Relaxed structures from a DFT study of a vacancy of Se beside a vacancy of Se in the same plane in free-standing monolayer SnSe (puckered)

They can include metastable forms and reference structures, such as a clean host or a free molecule. Learned potentials proposed many of the starting structures, and made any amorphous part.

A slab (Se48Sn50, charge +2), relaxed in HSE06:
98
Lattice="20.9809 0 0 0 22.5508 0 0 0 19" pbc="T T F"
Sn 4.372 0.062 7.538
Sn 20.957 4.624 7.817
Sn 20.768 0.407 7.985
Se 1.985 2.694 8.038
Se 18.846 2.681 7.962
Sn 16.714 4.576 7.953
Sn 0.006 9.046 8.035
Sn 16.755 22.524 7.96
Sn 12.61 0.004 8.064
Sn 8.458 0.118 8.114
Sn 4.145 4.441 8.076
Sn 12.659 4.579 8.068
Sn 8.545 4.662 8.121
Sn 4.177 9.028 8.088
Sn 8.305 9.007 8.137
Sn 12.641 9.066 8.146
Sn 16.826 9.101 8.067
Sn 0.01 13.547 8.11
Sn 4.198 13.517 8.125
Sn 8.365 13.529 8.143
Sn 16.729 13.5 8.125
Sn 0.004 17.975 8.081
Sn 8.371 18.123 8.148
Sn 16.789 18.118 8.135
Se 14.698 2.659 8.239
Se 2.073 7.135 8.237
Sn 12.511 13.583 8.157
Sn 4.144 18.053 8.169
Sn 12.575 18.098 8.156
Se 10.553 2.741 8.297
Se 10.303 6.941 8.32
Se 6.258 7.154 8.334
Se 14.704 7.226 8.279
Se 18.865 7.203 8.251
Se 14.537 11.584 8.319
Se 2.095 11.672 8.329
Se 18.846 11.696 8.3
Se 18.888 16.176 8.338
Se 14.674 20.647 8.288
Se 10.471 20.724 8.338
Se 6.291 20.814 8.288
Se 18.958 20.797 8.256
Se 6.293 11.627 8.358
Se 10.47 11.701 8.371
Se 2.104 16.121 8.352
Se 10.423 16.244 8.406
Se 6.215 16.273 8.371
Se 14.715 16.257 8.369
Se 5.845 2.216 8.46
Se 2.307 21.717 9.206
Sn 1.471 1.557 10.431
Se 20.955 4.794 10.517
Se 16.876 0.403 10.613
Sn 19.177 2.143 10.562
Se 16.836 4.843 10.626
Se 12.643 0.416 10.726
Se 4.1 4.852 10.728
Se 20.96 9.402 10.711
Se 0.06 18.48 10.733
Se 8.478 0.503 10.788
Se 8.137 4.623 10.789
Se 12.67 4.965 10.756
Se 12.452 9.243 10.82
Se 4.153 9.348 10.771
Se 8.373 9.389 10.808
Se 16.775 9.44 10.756
Se 4.192 13.903 10.803
Se 8.353 13.933 10.812
Se 16.707 13.862 10.792
Se 20.953 13.901 10.795
Se 12.566 13.996 10.825
Se 4.165 18.484 10.844
Se 12.592 18.487 10.825
Se 16.885 18.544 10.807
Se 8.288 18.601 10.825
Sn 14.812 2.27 10.912
Sn 2.036 6.709 10.902
Sn 18.94 6.686 10.9
Sn 18.903 20.427 10.911
Sn 10.618 2.334 10.977
Sn 6.151 6.685 11.001
Sn 10.649 6.85 10.987
Sn 14.822 6.767 10.957
Sn 2.08 11.237 10.998
Sn 6.248 11.233 11.029
Sn 10.412 11.249 11.038
Sn 14.704 11.25 10.985
Sn 18.911 11.291 10.977
Sn 2.085 15.75 11.03
Sn 18.848 15.733 11.009
Sn 14.653 15.841 11.029
Sn 6.27 20.435 10.962
Sn 10.521 20.399 11.019
Sn 14.717 20.377 10.978
Sn 6.458 2.404 11.089
Sn 6.265 15.775 11.05
Sn 10.459 15.823 11.064
Sn 2.111 20.138 11.462

A slab (Se48Sn50, charge +1, net moment 1 μB), relaxed in HSE06:
98
Lattice="20.9809 0 0 0 22.5508 0 0 0 19" pbc="T T F"
Sn 4.453 0.391 7.741
Se 6.297 2.699 7.741
Sn 4.12 4.551 7.675
Sn 8.446 0.002 7.764
Sn 12.602 0.032 7.843
Sn 16.766 0.011 7.784
Se 18.843 2.747 7.808
Sn 12.611 4.535 7.822
Sn 0.023 4.558 7.795
Sn 8.489 4.616 7.785
Sn 16.742 4.6 7.795
Se 2.105 2.603 7.931
Sn 8.38 9.048 7.893
Sn 12.59 9.031 7.918
Sn 4.197 9.055 7.884
Sn 16.784 9.054 7.9
Sn 20.972 9.052 7.888
Sn 8.398 13.556 7.948
Se 14.695 2.645 7.979
Se 10.5 2.67 7.979
Se 2.097 7.168 8.028
Se 6.293 7.172 8.037
Sn 4.201 13.543 7.967
Sn 16.773 13.546 7.952
Sn 20.978 13.538 7.968
Sn 12.578 13.603 7.97
Sn 0.061 18.044 8.01
Sn 4.13 18.064 8.01
Sn 8.354 18.145 7.971
Sn 12.584 18.105 7.962
Sn 16.811 18.116 7.973
Se 18.955 20.726 8.042
Se 6.251 20.797 8.045
Se 10.478 7.139 8.061
Se 14.681 7.166 8.09
Se 18.876 7.172 8.053
Se 2.1 11.679 8.144
Se 6.317 11.669 8.144
Se 10.5 11.714 8.149
Se 14.658 11.714 8.141
Se 18.864 11.665 8.149
Se 10.5 20.681 8.074
Se 14.705 20.699 8.084
Se 2.102 16.116 8.213
Se 6.217 16.273 8.186
Se 10.442 16.275 8.189
Se 14.727 16.253 8.188
Se 18.955 16.257 8.19
Sn 20.746 0.263 8.343
Se 2.125 21.461 8.955
Sn 2.801 1.348 10.241
Sn 6.03 2.156 10.339
Se 8.319 0.449 10.41
Se 16.852 0.464 10.438
Sn 19.127 2.061 10.397
Se 4.18 4.795 10.358
Se 12.588 0.44 10.495
Se 8.351 4.821 10.456
Se 16.828 4.816 10.477
Se 20.965 4.84 10.459
Se 12.595 4.86 10.503
Se 0.003 9.366 10.566
Se 4.202 9.374 10.562
Se 8.409 9.367 10.569
Se 12.576 9.378 10.586
Se 16.756 9.39 10.574
Se 4.218 13.892 10.646
Se 16.789 13.945 10.617
Se 20.965 13.892 10.646
Se 8.382 13.964 10.613
Se 12.58 13.996 10.641
Se 12.587 18.539 10.624
Se 8.302 18.591 10.641
Se 16.851 18.565 10.642
Sn 10.446 2.309 10.655
Sn 14.715 2.334 10.654
Sn 2.089 6.676 10.678
Sn 6.233 6.677 10.686
Sn 10.453 6.711 10.726
Sn 14.73 6.705 10.748
Sn 18.922 6.708 10.72
Se 0.033 18.458 10.681
Se 4.166 18.468 10.677
Sn 18.884 20.417 10.725
Sn 6.285 20.47 10.707
Sn 2.102 11.229 10.805
Sn 6.298 11.233 10.805
Sn 10.481 11.244 10.809
Sn 18.881 11.234 10.811
Sn 14.677 11.252 10.805
Sn 10.474 15.842 10.845
Sn 14.692 15.832 10.845
Sn 10.481 20.435 10.76
Sn 14.673 20.417 10.771
Sn 2.104 15.729 10.879
Sn 6.281 15.795 10.858
Sn 18.893 15.773 10.862
Sn 2.096 20.111 11.325

A slab (Se48Sn50, charge +1, net moment 1 μB), relaxed in HSE06:
98
Lattice="20.9809 0 0 0 22.5508 0 0 0 19" pbc="T T F"
Sn 20.721 0.403 7.741
Se 18.879 2.712 7.738
Sn 0.076 4.563 7.672
Sn 8.409 0.024 7.782
Sn 12.575 0.042 7.841
Sn 16.73 0.013 7.762
Se 6.333 2.758 7.809
Sn 12.566 4.548 7.819
Sn 4.172 4.569 7.793
Sn 8.435 4.611 7.793
Sn 16.687 4.629 7.781
Se 2.092 2.617 7.932
Sn 12.586 9.044 7.913
Sn 4.204 9.065 7.884
Sn 8.392 9.067 7.896
Sn 16.796 9.062 7.888
Sn 20.978 9.069 7.879
Sn 8.403 13.559 7.947
Sn 16.779 13.57 7.944
Se 10.482 2.657 7.976
Se 14.676 2.683 7.977
Se 2.097 7.182 8.025
Se 6.3 7.186 8.049
Se 18.882 7.186 8.033
Sn 4.198 13.552 7.965
Sn 12.599 13.616 7.966
Sn 20.975 13.557 7.963
Sn 0.066 18.078 8.009
Sn 4.134 18.056 8.007
Sn 8.365 18.129 7.971
Sn 12.592 18.117 7.958
Sn 16.823 18.157 7.967
Se 6.218 20.744 8.043
Se 18.924 20.808 8.043
Se 10.494 7.178 8.085
Se 14.697 7.153 8.056
Se 2.096 11.692 8.141
Se 6.311 11.677 8.146
Se 10.518 11.727 8.137
Se 14.676 11.728 8.144
Se 18.859 11.683 8.139
Se 10.471 20.71 8.082
Se 14.675 20.692 8.071
Se 2.093 16.128 8.211
Se 6.222 16.269 8.187
Se 10.448 16.265 8.184
Se 14.735 16.287 8.185
Se 18.96 16.287 8.184
Sn 4.433 0.281 8.364
Se 2.068 21.477 8.962
Sn 1.387 1.366 10.241
Sn 19.142 2.172 10.338
Se 8.329 0.475 10.437
Se 16.856 0.461 10.408
Sn 6.064 2.086 10.406
Se 0.013 4.809 10.355
Se 12.588 0.452 10.493
Se 8.347 4.827 10.474
Se 16.824 4.835 10.453
Se 4.21 4.857 10.457
Se 12.581 4.875 10.499
Se 4.192 9.378 10.563
Se 8.42 9.403 10.569
Se 12.6 9.39 10.581
Se 16.766 9.381 10.565
Se 20.974 9.388 10.557
Se 4.211 13.904 10.643
Se 20.959 13.905 10.642
Se 8.387 13.957 10.613
Se 12.596 14.009 10.637
Se 16.794 13.977 10.608
Se 12.589 18.55 10.62
Se 8.325 18.577 10.639
Se 16.874 18.603 10.638
Sn 10.464 2.345 10.652
Sn 14.731 2.32 10.653
Sn 2.104 6.692 10.674
Sn 6.255 6.723 10.716
Sn 10.447 6.717 10.743
Sn 14.722 6.725 10.721
Sn 18.942 6.691 10.682
Se 0.028 18.48 10.677
Se 4.164 18.469 10.679
Sn 6.293 20.429 10.725
Sn 18.89 20.481 10.706
Sn 2.093 11.242 10.801
Sn 6.295 11.247 10.807
Sn 18.878 11.247 10.8
Sn 10.499 11.266 10.8
Sn 14.694 11.258 10.804
Sn 10.484 15.845 10.84
Sn 14.702 15.856 10.841
Sn 10.504 20.428 10.769
Sn 14.695 20.446 10.758
Sn 2.091 15.741 10.876
Sn 6.284 15.786 10.859
Sn 18.896 15.807 10.855
Sn 2.1 20.119 11.328

A slab (Se48Sn50), relaxed in HSE06:
98
Lattice="20.9809 0 0 0 22.5508 0 0 0 19" pbc="T T F"
Se 6.356 20.637 7.944
Se 2.137 20.744 7.881
Sn 8.461 0 7.97
Sn 16.769 0.017 8.009
Sn 0.009 0.12 7.992
Sn 20.974 18.027 7.994
Sn 4.151 18.081 8.013
Sn 4.366 0.041 8.11
Sn 12.588 0.055 8.12
Se 18.934 2.686 8.127
Sn 8.413 18.069 8.148
Sn 16.788 18.083 8.143
Sn 0.12 4.461 8.153
Sn 8.33 4.531 8.239
Sn 12.558 4.565 8.187
Sn 16.762 4.608 8.182
Sn 0.028 9.024 8.246
Sn 16.806 9.027 8.246
Sn -0.001 13.509 8.178
Sn 4.207 13.528 8.189
Sn 16.775 13.515 8.217
Sn 12.606 18.039 8.162
Se 18.888 20.733 8.158
Se 6.237 2.615 8.317
Se 10.46 2.676 8.304
Se 14.689 2.705 8.284
Sn 4.133 4.418 8.286
Sn 4.19 9.016 8.261
Sn 8.355 9.008 8.269
Sn 12.578 9.019 8.3
Sn 8.387 13.557 8.256
Sn 12.581 13.565 8.26
Se 2.09 16.169 8.264
Se 6.254 16.241 8.34
Se 18.879 16.192 8.299
Se 10.516 20.699 8.292
Se 14.693 20.724 8.299
Se 10.473 7.136 8.449
Se 14.7 7.121 8.439
Se 18.908 7.139 8.406
Se 18.877 11.646 8.418
Se 2.104 11.661 8.403
Se 6.312 11.665 8.441
Se 14.68 11.653 8.434
Se 10.521 16.168 8.373
Se 14.713 16.194 8.388
Se 2.073 2.453 8.524
Se 6.264 7.122 8.451
Se 2.11 7.157 8.456
Se 10.476 11.683 8.455
Sn 1.98 20.471 10.476
Se 8.291 0.347 10.642
Sn 19.167 1.967 10.633
Se 0.016 18.509 10.649
Sn 6.145 20.586 10.602
Se 16.882 0.444 10.683
Sn 5.738 1.513 10.731
Se 4.054 18.688 10.66
Se 12.584 0.438 10.773
Sn 1.325 1.151 10.76
Se 20.975 4.83 10.812
Se 0.007 13.967 10.831
Se 4.185 13.969 10.838
Se 8.366 18.485 10.789
Se 12.608 18.494 10.819
Se 16.843 18.534 10.807
Sn 18.911 20.405 10.81
Sn 14.689 2.317 10.941
Se 4.185 4.813 10.921
Se 8.365 4.835 10.899
Se 12.586 4.831 10.873
Se 16.847 4.8 10.859
Se 0.003 9.416 10.906
Se 4.193 9.418 10.924
Se 8.389 9.4 10.929
Se 16.784 9.398 10.906
Se 8.352 14.027 10.91
Se 12.588 13.973 10.912
Se 16.808 13.965 10.871
Sn 2.088 15.847 10.945
Sn 10.39 2.26 10.953
Se 12.589 9.408 10.953
Sn 18.897 15.849 10.973
Sn 6.266 15.882 11.006
Sn 10.452 15.911 11.048
Sn 10.441 20.325 10.972
Sn 14.684 20.371 10.97
Sn 2.112 6.669 11.113
Sn 6.229 6.678 11.119
Sn 10.43 6.702 11.109
Sn 14.731 6.674 11.093
Sn 18.948 6.705 11.063
Sn 2.097 11.291 11.076
Sn 6.286 11.278 11.107
Sn 10.486 11.27 11.118
Sn 14.693 11.286 11.099
Sn 18.882 11.268 11.088
Sn 14.686 15.817 11.057

A slab (Se48Sn50), relaxed in HSE06:
98
Lattice="20.9809 0 0 0 22.5508 0 0 0 19" pbc="T T F"
Sn 8.442 0.033 7.828
Sn 16.713 0.001 7.81
Sn 4.441 0.33 7.753
Se 6.297 2.739 7.836
Sn 4.118 4.572 7.792
Sn 12.594 0.057 7.918
Sn 0.016 4.518 7.931
Sn 8.452 4.631 7.884
Sn 12.614 4.559 7.943
Sn 16.799 4.58 7.948
Se 18.842 20.653 7.887
Se 2.123 2.626 7.99
Se 18.881 2.701 8.05
Sn 4.19 9.076 7.99
Sn 8.391 9.073 8.011
Sn 12.599 9.056 8.018
Sn 16.793 9.056 8.025
Sn 20.975 9.055 8.01
Sn 4.195 13.557 8.037
Sn 8.397 13.562 8.014
Sn 16.784 13.583 8.031
Sn 20.972 13.569 8.041
Sn 0.073 18.092 8.011
Sn 4.141 18.088 8.043
Sn 8.359 18.144 8.016
Sn 12.57 18.086 7.996
Sn 16.786 18.132 8.016
Sn 20.661 0.211 8.102
Se 10.489 2.697 8.054
Se 14.71 2.669 8.07
Se 6.293 7.204 8.145
Sn 12.59 13.63 8.06
Se 10.496 20.713 8.114
Se 14.659 20.692 8.116
Se 6.275 20.778 8.06
Se 2.101 7.197 8.15
Se 10.501 7.172 8.175
Se 14.682 7.182 8.196
Se 18.882 7.181 8.188
Se 2.091 11.702 8.221
Se 6.312 11.683 8.22
Se 10.493 11.725 8.221
Se 14.684 11.748 8.229
Se 18.864 11.692 8.234
Se 2.109 16.139 8.222
Se 14.682 16.224 8.208
Se 6.227 16.284 8.211
Se 10.43 16.258 8.232
Se 18.968 16.3 8.201
Se 2.156 21.4 8.827
Sn 2.715 1.215 10.22
Sn 5.939 2.087 10.395
Se 16.853 0.366 10.471
Se 8.297 0.451 10.47
Sn 19.329 1.696 10.545
Se 4.191 4.812 10.474
Sn 18.935 20.635 10.544
Se 12.584 0.464 10.565
Se 0.019 4.837 10.582
Se 8.361 4.853 10.554
Se 12.596 4.851 10.619
Se 16.79 4.869 10.611
Sn 10.439 2.317 10.721
Sn 14.754 2.309 10.73
Se 0 9.409 10.681
Se 4.2 9.419 10.66
Se 8.413 9.404 10.678
Se 12.586 9.442 10.678
Se 16.762 9.42 10.69
Se 4.208 13.94 10.705
Se 8.373 13.982 10.671
Se 12.58 14.018 10.72
Se 16.811 14.025 10.686
Se 20.964 13.952 10.705
Se 0.066 18.543 10.662
Se 4.188 18.473 10.703
Se 12.56 18.522 10.653
Se 16.824 18.538 10.666
Se 8.308 18.604 10.682
Sn 6.286 20.482 10.721
Sn 2.084 6.675 10.798
Sn 6.23 6.694 10.789
Sn 10.459 6.717 10.831
Sn 18.941 6.686 10.848
Sn 10.487 20.441 10.795
Sn 14.71 20.363 10.804
Sn 14.729 6.731 10.857
Sn 2.1 11.272 10.883
Sn 6.3 11.268 10.881
Sn 10.486 11.3 10.882
Sn 14.684 11.299 10.889
Sn 18.883 11.274 10.893
Sn 2.095 15.801 10.891
Sn 6.28 15.826 10.884
Sn 10.483 15.852 10.892
Sn 14.717 15.921 10.874
Sn 18.898 15.871 10.877
Sn 2.132 20.189 11.247

A slab (Se48Sn50), relaxed in HSE06:
98
Lattice="20.9809 0 0 0 22.5508 0 0 0 19" pbc="T T F"
Sn 0.221 22.232 7.71
Sn 20.796 4.695 7.934
Se 1.81 2.865 7.974
Sn 8.577 4.641 8.226
Sn 12.606 0.002 8.336
Sn 4.126 4.22 8.279
Sn 16.864 4.488 8.326
Sn 12.727 4.566 8.34
Sn 8.298 8.989 8.329
Sn -0.002 9.09 8.253
Sn 4.175 9.055 8.272
Sn 16.779 9.206 8.3
Sn 0.029 13.59 8.32
Sn 4.227 13.557 8.323
Sn 20.951 17.945 8.301
Sn 4.198 18.083 8.32
Sn 8.296 22.474 8.332
Sn 16.857 0.064 8.374
Se 2.062 7.179 8.433
Sn 12.721 9.185 8.358
Sn 16.733 13.536 8.369
Sn 8.373 13.632 8.387
Sn 12.44 13.72 8.411
Sn 12.556 18.059 8.394
Sn 16.765 18.145 8.367
Sn 8.274 18.238 8.416
Se 14.758 2.625 8.55
Se 10.597 2.747 8.481
Se 10.245 6.88 8.487
Se 6.234 7.171 8.485
Se 14.711 7.293 8.514
Se 18.809 7.328 8.503
Se 14.499 11.566 8.513
Se 2.101 11.707 8.506
Se 6.293 11.658 8.512
Se 18.855 11.741 8.491
Se 2.084 16.135 8.503
Se 18.796 16.103 8.478
Se 6.362 20.5 8.506
Se 14.706 20.692 8.5
Se 18.997 20.706 8.46
Se 18.944 2.679 8.626
Se 10.463 11.768 8.57
Se 10.516 16.113 8.559
Se 6.287 16.212 8.594
Se 14.734 16.258 8.604
Se 2.364 20.664 8.573
Se 10.468 20.713 8.571
Se 5.32 1.761 8.816
Sn 1.033 1.293 9.992
Sn 3.694 0.047 10.195
Se 20.903 5.054 10.653
Se 7.972 4.47 10.842
Se 4.021 4.837 10.907
Se 0.001 9.459 10.918
Se 16.805 0.268 11.03
Se 12.609 0.423 10.994
Se 8.411 0.457 10.986
Se 12.677 5.003 11.002
Se 16.812 4.967 10.96
Se 12.367 9.22 11.018
Se 4.166 9.382 10.953
Se 8.352 9.42 10.987
Se 16.777 9.531 10.99
Se 16.669 13.802 11.039
Se 4.201 13.907 10.991
Se 20.952 13.927 11.001
Se 20.92 18.276 10.964
Se 4.134 18.4 11.036
Se 12.59 18.422 11.043
Se 16.914 18.596 11.036
Sn 10.549 2.314 11.142
Sn 6.124 6.599 11.126
Sn 2.12 6.832 11.09
Sn 10.667 6.907 11.148
Sn 18.85 6.88 11.149
Se 8.371 13.928 11.062
Se 12.61 13.987 11.088
Sn 18.855 15.746 11.145
Se 8.392 18.422 11.097
Sn 6.163 20.411 11.147
Sn 18.961 20.426 11.102
Sn 14.822 2.188 11.211
Sn 19.686 2.624 11.238
Sn 14.796 6.859 11.185
Sn 2.115 11.288 11.166
Sn 6.274 11.295 11.17
Sn 10.389 11.286 11.211
Sn 14.725 11.403 11.165
Sn 18.922 11.35 11.165
Sn 2.12 15.774 11.173
Sn 6.314 15.796 11.244
Sn 10.467 15.934 11.219
Sn 2 20.071 11.186
Sn 10.505 20.257 11.245
Sn 14.824 20.514 11.188
Sn 6.356 2.273 11.29
Sn 14.623 15.849 11.259

A slab (Se48Sn50, charge -1, net moment 1 μB), relaxed in HSE06:
98
Lattice="20.9809 0 0 0 22.5508 0 0 0 19" pbc="T T F"
Sn 0.015 0.017 7.81
Sn 4.181 0.019 7.808
Se 2.098 2.852 7.85
Se 2.098 20.589 7.841
Sn 0.011 18.009 7.96
Sn 4.185 18.009 7.96
Se 6.276 20.732 8.049
Se 18.901 20.73 8.05
Sn 8.418 0.073 8.144
Sn 16.759 0.073 8.144
Sn 4.261 4.587 8.114
Sn 20.915 4.586 8.113
Sn 4.225 13.494 8.147
Sn 20.953 13.494 8.147
Sn 8.372 18.086 8.127
Sn 16.805 18.086 8.126
Sn 12.588 0.009 8.17
Sn 4.211 9.047 8.244
Sn 20.966 9.047 8.244
Sn 8.432 13.568 8.231
Sn 16.745 13.568 8.231
Se 2.098 16.136 8.19
Sn 12.588 18.126 8.17
Sn 12.589 8.931 8.334
Sn 8.423 9.023 8.32
Sn 16.754 9.023 8.32
Sn 12.588 13.606 8.274
Se 6.294 16.171 8.286
Se 10.443 16.22 8.332
Se 14.733 16.219 8.331
Se 18.884 16.172 8.285
Se 10.501 20.684 8.264
Se 14.676 20.684 8.263
Sn 8.264 4.407 8.425
Sn 16.913 4.407 8.426
Sn 12.589 4.539 8.367
Se 2.098 7.186 8.414
Se 2.098 11.645 8.361
Se 6.334 11.653 8.396
Se 18.843 11.653 8.395
Se 6.074 2.503 8.545
Se 19.103 2.503 8.547
Se 10.445 2.663 8.458
Se 14.732 2.663 8.458
Se 10.47 7.063 8.52
Se 14.707 7.064 8.52
Se 6.334 7.191 8.485
Se 18.843 7.192 8.485
Se 10.534 11.7 8.462
Se 14.643 11.7 8.462
Sn 2.099 1.497 10.098
Sn 2.098 20.426 10.479
Se 0.088 18.521 10.605
Se 4.108 18.521 10.606
Sn 5.042 1.234 10.697
Sn 20.138 1.231 10.697
Sn 6.172 20.461 10.7
Sn 19.004 20.461 10.7
Se 8.403 0.213 10.803
Se 16.774 0.212 10.803
Se 12.588 0.339 10.84
Se 0.05 4.868 10.785
Se 4.146 4.868 10.785
Se 0.01 13.953 10.792
Se 4.186 13.953 10.792
Se 12.588 18.422 10.796
Se 8.248 18.571 10.779
Se 16.929 18.57 10.778
Se 4.207 9.457 10.895
Se 20.97 9.458 10.895
Se 8.386 13.998 10.874
Se 16.791 13.999 10.874
Se 12.588 14.098 10.92
Sn 2.098 15.847 10.875
Se 8.333 4.839 11.045
Se 12.589 4.834 11.027
Se 16.844 4.839 11.045
Se 12.589 9.404 10.971
Se 8.418 9.455 10.97
Se 16.759 9.456 10.97
Sn 2.098 11.31 11.038
Sn 6.287 15.833 10.956
Sn 18.89 15.833 10.955
Sn 10.511 15.983 11.007
Sn 14.666 15.983 11.007
Sn 10.384 20.439 10.956
Sn 14.793 20.439 10.955
Sn 10.396 2.121 11.094
Sn 14.781 2.12 11.094
Sn 2.098 6.726 11.073
Sn 6.2 6.699 11.138
Sn 18.977 6.699 11.138
Sn 6.306 11.332 11.066
Sn 10.506 11.306 11.122
Sn 14.671 11.306 11.122
Sn 18.871 11.333 11.066
Sn 10.443 6.677 11.192
Sn 14.734 6.678 11.192

A slab (Se48Sn50, charge -1, net moment 1 μB), relaxed in HSE06:
98
Lattice="20.9809 0 0 0 22.5508 0 0 0 19" pbc="T T F"
Sn 16.713 0.003 7.84
Sn 4.427 0.193 7.887
Se 2.107 2.667 7.927
Se 18.82 20.636 7.868
Sn 8.508 0.026 8.012
Sn 12.62 0.032 8.002
Sn 20.635 0.199 7.961
Sn 4.204 4.502 8.016
Sn 0.025 4.584 7.951
Sn 16.8 4.623 8.024
Sn 0.072 18.062 8.028
Sn 16.809 18.066 8.021
Se 6.389 20.676 7.995
Se 14.72 2.711 8.145
Se 18.889 2.772 8.055
Sn 12.585 4.57 8.112
Sn 0.029 9.084 8.104
Sn 4.225 9.054 8.14
Sn 16.786 9.086 8.137
Sn 0.02 13.537 8.1
Sn 4.233 13.563 8.136
Sn 8.401 13.595 8.143
Sn 16.771 13.566 8.091
Sn 4.137 18.125 8.089
Sn 12.603 18.053 8.055
Sn 8.371 18.186 8.12
Se 14.688 20.681 8.139
Sn 8.325 4.484 8.211
Sn 8.392 9.036 8.192
Sn 12.553 9.041 8.158
Sn 12.569 13.652 8.169
Se 14.748 16.153 8.233
Se 18.974 16.242 8.21
Se 10.577 20.662 8.164
Se 10.477 2.679 8.251
Se 2.13 7.214 8.279
Se 14.661 7.203 8.311
Se 18.896 7.223 8.265
Se 2.142 11.695 8.305
Se 14.665 11.732 8.307
Se 18.893 11.669 8.282
Se 2.124 16.144 8.259
Se 10.478 16.23 8.283
Se 6.223 16.331 8.284
Se 6.198 2.581 8.377
Se 10.475 7.131 8.356
Se 6.317 7.175 8.356
Se 6.338 11.693 8.351
Se 10.479 11.751 8.354
Se 2.015 21.282 8.674
Sn 2.251 1.191 10.151
Se 16.904 0.375 10.485
Sn 19.437 1.666 10.486
Sn 18.926 20.561 10.528
Se 0.038 4.83 10.618
Se 8.526 0.224 10.676
Se 12.679 0.432 10.654
Sn 5.316 1.371 10.666
Se 4.15 4.83 10.678
Se 16.818 4.891 10.691
Se 16.83 13.984 10.734
Se 12.683 18.428 10.69
Se 0.025 18.497 10.674
Se 16.896 18.535 10.669
Se 4.129 18.584 10.736
Sn 6.212 20.65 10.651
Sn 14.819 2.299 10.791
Se 12.626 4.846 10.782
Se 8.377 4.851 10.846
Se 0.013 9.445 10.768
Se 4.219 9.438 10.804
Se 16.772 9.447 10.795
Se 12.581 9.47 10.808
Se 0.013 13.954 10.757
Se 4.222 13.984 10.792
Se 8.366 14.064 10.789
Se 12.588 14.057 10.824
Se 8.307 18.637 10.766
Sn 14.726 20.316 10.826
Sn 10.506 2.2 10.9
Sn 2.098 6.684 10.927
Sn 18.981 6.692 10.91
Se 8.425 9.428 10.85
Sn 18.89 11.315 10.946
Sn 2.102 15.833 10.929
Sn 18.893 15.834 10.893
Sn 10.489 15.949 10.946
Sn 14.69 15.947 10.911
Sn 10.407 20.495 10.87
Sn 6.211 6.667 11.004
Sn 10.461 6.697 11.015
Sn 14.745 6.735 10.965
Sn 2.11 11.291 10.97
Sn 6.311 11.292 11.01
Sn 10.491 11.325 11.011
Sn 14.69 11.333 10.966
Sn 6.279 15.903 10.955
Sn 2.033 20.26 11.16

A slab (Se48Sn50, charge -2), relaxed in HSE06:
98
Lattice="20.9809 0 0 0 22.5508 0 0 0 19" pbc="T T F"
Se 6.391 20.573 7.88
Sn 4.193 17.998 7.952
Sn 8.456 17.981 8.046
Se 2.254 20.6 7.959
Sn 4.402 22.514 8.048
Sn 8.442 22.531 7.999
Sn 4.194 13.551 8.131
Sn 8.392 13.559 8.149
Sn 0.022 18.118 8.069
Sn 12.637 18.077 8.146
Sn 12.61 0.053 8.151
Sn 16.832 0.08 8.18
Sn 0.064 4.411 8.187
Sn 12.578 4.532 8.246
Sn 16.833 4.534 8.24
Sn 8.351 9.008 8.23
Sn 12.552 9.033 8.234
Sn 16.764 9.033 8.238
Sn 20.971 9.029 8.248
Sn 12.601 13.545 8.188
Sn 16.782 13.561 8.199
Sn 20.965 13.551 8.164
Se 6.381 16.094 8.158
Se 2.055 16.164 8.193
Sn 16.824 18.149 8.19
Se 18.915 20.719 8.237
Sn 0.152 22.513 8.189
Se 10.433 2.668 8.32
Sn 4.038 4.352 8.341
Sn 8.269 4.494 8.266
Sn 4.162 9.015 8.257
Se 6.274 11.673 8.344
Se 10.535 11.661 8.34
Se 10.567 16.132 8.275
Se 18.889 16.239 8.289
Se 10.524 20.7 8.251
Se 14.696 20.732 8.298
Se 6.188 2.605 8.379
Se 14.699 2.672 8.375
Se 18.918 2.658 8.428
Se 6.251 7.142 8.434
Se 10.45 7.141 8.426
Se 14.661 7.155 8.411
Se 18.872 7.175 8.422
Se 2.081 11.681 8.351
Se 14.712 11.663 8.381
Se 18.861 11.672 8.379
Se 14.744 16.238 8.35
Se 2.072 7.165 8.47
Se 1.991 2.471 8.63
Sn 6.172 20.367 10.534
Se 4.294 18.307 10.578
Sn 2.067 20.679 10.59
Se 8.245 0.283 10.659
Sn 5.586 1.288 10.688
Se 8.394 18.41 10.695
Se 0.058 18.536 10.711
Se 12.547 0.409 10.806
Se 16.821 0.355 10.826
Se 8.418 13.94 10.784
Se 0 13.994 10.805
Se 4.181 14.012 10.765
Se 12.622 13.966 10.838
Se 16.813 14.005 10.844
Sn 6.236 15.979 10.85
Se 12.602 18.48 10.787
Sn 1.08 1.113 10.86
Se 8.348 4.855 10.914
Se 12.54 4.862 10.904
Se 16.762 4.906 10.892
Se 20.924 4.87 10.851
Se 12.573 9.446 10.879
Se 16.771 9.43 10.894
Se 4.179 9.459 10.905
Se 8.374 9.475 10.869
Se 20.969 9.475 10.896
Sn 10.459 15.843 10.947
Sn 2.11 15.912 10.872
Sn 18.923 15.913 10.95
Se 16.853 18.55 10.857
Sn 10.457 20.291 10.917
Sn 18.99 20.425 10.87
Sn 10.332 2.209 10.952
Sn 14.751 2.206 11.023
Se 4.171 4.868 10.965
Sn 2.086 11.345 11.019
Sn 14.663 11.303 11.043
Sn 18.863 11.321 11.042
Sn 6.289 11.352 11.009
Sn 10.464 11.364 11.005
Sn 14.697 15.854 11.005
Sn 14.742 20.429 10.969
Sn 19.265 2.294 11.077
Sn 2.107 6.705 11.12
Sn 6.226 6.714 11.097
Sn 10.425 6.719 11.084
Sn 18.881 6.747 11.077
Sn 14.668 6.752 11.067
